Relaxed point defects in ScTi5N4 (C2/m)

Each is one defect in a periodic cell, named by the atoms that it adds and removes. Nearby atoms may have rearranged, and its site needn't be the most stable one. Unless it was free, the lattice is the bulk crystal's, which may come from another functional.

One N vacancy (N39Sc10Ti50), relaxed in r2SCAN:
99
Lattice="4.8639 -7.6125 5.9185 3.1732 0 -11.8869 -6.3463 15.2251 23.7738" pbc="T T T"
Ti 2.421 0 -8.908
Ti 3.933 -1.52 -6.83
N 5.956 -4.569 -6.492
Sc 1.593 0 -5.935
Sc 1.59 3.049 -5.939
N 3.666 0 -5.399
N 1.242 1.524 -4.362
N 1.235 4.566 -4.367
Ti 3.311 -1.525 -4.046
Ti 4.739 -3.044 -1.919
N 6.814 -6.087 -1.598
Ti 2.345 -1.523 -0.904
Ti 2.345 1.523 -0.904
N 4.377 -4.568 -0.559
N 4.368 -1.521 -0.552
Sc -0.008 6.066 0.032
N 2.07 0 0.509
N 2.078 3.047 0.511
Ti 4.097 -3.048 0.861
Ti 4.091 0 0.892
N -0.355 1.525 1.571
N -0.348 4.575 1.569
N -0.354 7.613 1.574
Ti 1.702 -1.522 1.88
Ti 1.702 1.522 1.88
Ti 1.733 4.573 1.881
Ti 5.642 -4.561 2.944
Ti -0.771 3.06 2.969
Ti -0.782 6.1 2.975
Ti -0.782 9.125 2.975
Ti 3.133 -3.029 4.029
Ti 2.971 0 3.981
N 5.204 -6.09 4.336
N 5.205 -3.027 4.333
Ti 0.76 1.52 5.057
Ti 0.759 4.568 5.054
N 2.787 -1.52 5.387
N 2.787 1.52 5.387
Sc 4.863 -4.563 5.905
N 0.488 3.053 6.48
N 0.487 6.093 6.476
Ti 2.514 -3.045 6.816
Ti 2.53 0 6.805
Ti 2.514 3.045 6.816
N -1.938 10.659 7.52
N -1.959 7.613 7.57
Ti 0.138 1.525 7.841
Ti 0.131 4.577 7.843
Ti 0.12 7.613 7.861
Ti 1.558 0 9.978
Ti 1.566 3.044 9.968
Ti 1.592 6.091 9.963
N 3.631 -3.041 10.291
N 3.627 0 10.292
Ti -0.83 4.587 10.979
Ti -0.748 7.613 11
Ti -0.83 10.638 10.979
N 1.195 1.521 11.335
N 1.204 4.568 11.328
Sc 3.272 -1.517 11.867
Sc 3.272 1.517 11.867
Sc -3.181 9.159 11.919
N -1.09 6.097 12.391
N -1.09 9.128 12.391
Ti 0.923 3.048 12.748
Ti 0.933 6.084 12.757
N -3.521 10.65 13.456
N -3.528 13.7 13.458
Ti -1.454 7.613 13.763
Ti -1.44 10.652 13.768
Ti 2.447 -1.557 14.803
Ti 2.447 1.557 14.803
Ti 2.469 4.561 14.831
Ti -3.944 12.165 14.856
Ti -0.04 3.029 15.915
Ti -0.043 6.09 15.912
Ti -0.043 9.136 15.912
N 2.032 3.027 16.22
N 2.031 6.09 16.223
Ti -2.415 10.657 16.941
Ti -2.418 7.613 16.951
N -0.39 4.569 17.281
N -0.394 7.613 17.284
Sc 1.69 4.563 17.792
Sc 1.684 7.613 17.797
Sc -4.757 12.176 17.835
N -2.686 9.132 18.363
N -2.685 12.172 18.366
Ti -0.657 6.09 18.712
Ti -0.657 9.136 18.712
N -5.104 13.701 19.411
Ti -3.042 10.648 19.73
Ti -1.582 9.134 21.85
N 0.458 3.041 22.178
N 0.468 6.087 22.175
N -1.945 7.613 23.231
N -4.269 12.178 24.285
Ti -2.24 9.141 24.644
Ti -0.694 7.613 26.721
